Relaxed structures from a DFT study of the Lu adatom on Lu-terminated CrB-type LuSi(010)

They can include metastable forms and reference structures, such as a clean host or a free molecule. Learned potentials proposed many of the starting structures, and made any amorphous part.

The clean face (4 Lu and 4 Si atoms), relaxed in r2SCAN with the first 2 atoms held:
8
Lattice="3.7484 0 0 0 4.1351 0 0 0 23" pbc="T T F"
Lu 0.937 2.068 6.5
Si 2.811 0 7.131
Si 0.937 0 8.721
Lu 2.811 2.068 9.332
Lu 0.937 0 11.59
Si 2.811 2.068 12.214
Si 0.937 2.068 13.866
Lu 2.811 0 14.348

A slab (32 Lu and 32 Si atoms), relaxed in r2SCAN with the first 16 atoms held:
64
Lattice="7.4968 -8.2702 0 7.4968 8.2702 0 0 0 23" pbc="T T F"
Lu 8.434 -6.203 6.5
Lu 4.686 -2.068 6.5
Lu 8.434 -2.068 6.5
Lu 12.182 -2.068 6.5
Lu 4.686 2.068 6.5
Lu 8.434 2.068 6.5
Lu 12.182 2.068 6.5
Lu 8.434 6.203 6.5
Si 6.56 -4.135 7.131
Si 10.308 -4.135 7.131
Si 2.811 0 7.131
Si 6.56 0 7.131
Si 10.308 0 7.131
Si 14.056 0 7.131
Si 6.56 4.135 7.131
Si 10.308 4.135 7.131
Si 4.686 -4.135 8.723
Si 8.434 -4.135 8.723
Si 0.937 0 8.723
Si 4.686 0 8.723
Si 8.434 0 8.723
Si 12.182 0 8.723
Si 4.686 4.135 8.723
Si 8.434 4.135 8.723
Lu 6.56 -6.203 9.332
Lu 2.811 -2.068 9.332
Lu 6.56 -2.068 9.332
Lu 10.308 -2.068 9.332
Lu 2.811 2.068 9.332
Lu 6.56 2.068 9.332
Lu 10.308 2.068 9.332
Lu 6.56 6.203 9.332
Lu 4.686 -4.135 11.589
Lu 8.434 -4.135 11.589
Lu 0.937 0 11.589
Lu 4.686 0 11.589
Lu 8.434 0 11.589
Lu 12.182 0 11.589
Lu 4.686 4.135 11.589
Lu 8.434 4.135 11.589
Si 6.56 -6.203 12.213
Si 2.811 -2.068 12.213
Si 6.56 -2.068 12.213
Si 10.308 -2.068 12.213
Si 2.811 2.068 12.213
Si 6.56 2.068 12.213
Si 10.308 2.068 12.213
Si 6.56 6.203 12.213
Si 8.434 -6.203 13.868
Si 4.686 -2.068 13.868
Si 8.434 -2.068 13.868
Si 12.182 -2.068 13.868
Si 4.686 2.068 13.868
Si 8.434 2.068 13.868
Si 12.182 2.068 13.868
Si 8.434 6.203 13.868
Lu 6.56 -4.135 14.346
Lu 10.308 -4.135 14.346
Lu 2.811 0 14.346
Lu 6.56 0 14.346
Lu 10.308 0 14.346
Lu 14.056 0 14.346
Lu 6.56 4.135 14.346
Lu 10.308 4.135 14.346

A slab (33 Lu and 32 Si atoms), relaxed in r2SCAN with the first 16 atoms held:
65
Lattice="7.4968 -8.2702 0 7.4968 8.2702 0 0 0 23" pbc="T T F"
Lu 8.434 -6.203 6.5
Lu 4.686 -2.068 6.5
Lu 8.434 -2.068 6.5
Lu 12.182 -2.068 6.5
Lu 4.686 2.068 6.5
Lu 8.434 2.068 6.5
Lu 12.182 2.068 6.5
Lu 8.434 6.203 6.5
Si 6.56 -4.135 7.131
Si 10.308 -4.135 7.131
Si 2.811 0 7.131
Si 6.56 0 7.131
Si 10.308 0 7.131
Si 14.056 0 7.131
Si 6.56 4.135 7.131
Si 10.308 4.135 7.131
Si 4.685 -4.135 8.727
Si 8.434 -4.134 8.72
Si 0.937 -0.001 8.72
Si 4.686 0 8.727
Si 8.434 -0.003 8.72
Si 12.182 0 8.727
Si 4.686 4.136 8.727
Si 8.434 4.139 8.72
Lu 6.559 -6.203 9.33
Lu 2.813 -2.068 9.336
Lu 6.558 -2.067 9.336
Lu 10.31 -2.067 9.336
Lu 2.812 2.068 9.33
Lu 6.567 2.068 9.327
Lu 10.3 2.068 9.327
Lu 6.558 6.202 9.336
Lu 4.691 -4.134 11.6
Lu 8.434 -4.125 11.587
Lu 0.938 -0.01 11.587
Lu 4.68 -0.001 11.6
Lu 8.434 0.007 11.579
Lu 12.188 -0.001 11.6
Lu 4.68 4.136 11.6
Lu 8.434 4.128 11.579
Si 6.573 -6.203 12.205
Si 2.814 -2.072 12.225
Si 6.557 -2.064 12.225
Si 10.311 -2.063 12.225
Si 2.8 2.067 12.204
Si 6.547 2.068 12.209
Si 10.321 2.068 12.209
Si 6.557 6.199 12.225
Si 8.434 -6.203 13.808
Si 8.434 -2.046 13.838
Si 8.434 6.181 13.838
Si 4.686 -2.068 13.872
Si 12.182 -2.067 13.872
Si 4.683 2.067 13.858
Si 8.434 2.068 13.857
Si 12.185 2.067 13.858
Lu 6.61 -4.147 14.416
Lu 10.258 -4.147 14.415
Lu 2.761 0.012 14.415
Lu 6.556 0.011 14.354
Lu 10.312 0.012 14.354
Lu 14.107 0.012 14.416
Lu 6.556 4.124 14.354
Lu 10.312 4.123 14.354
Lu 8.437 -6.203 16.55
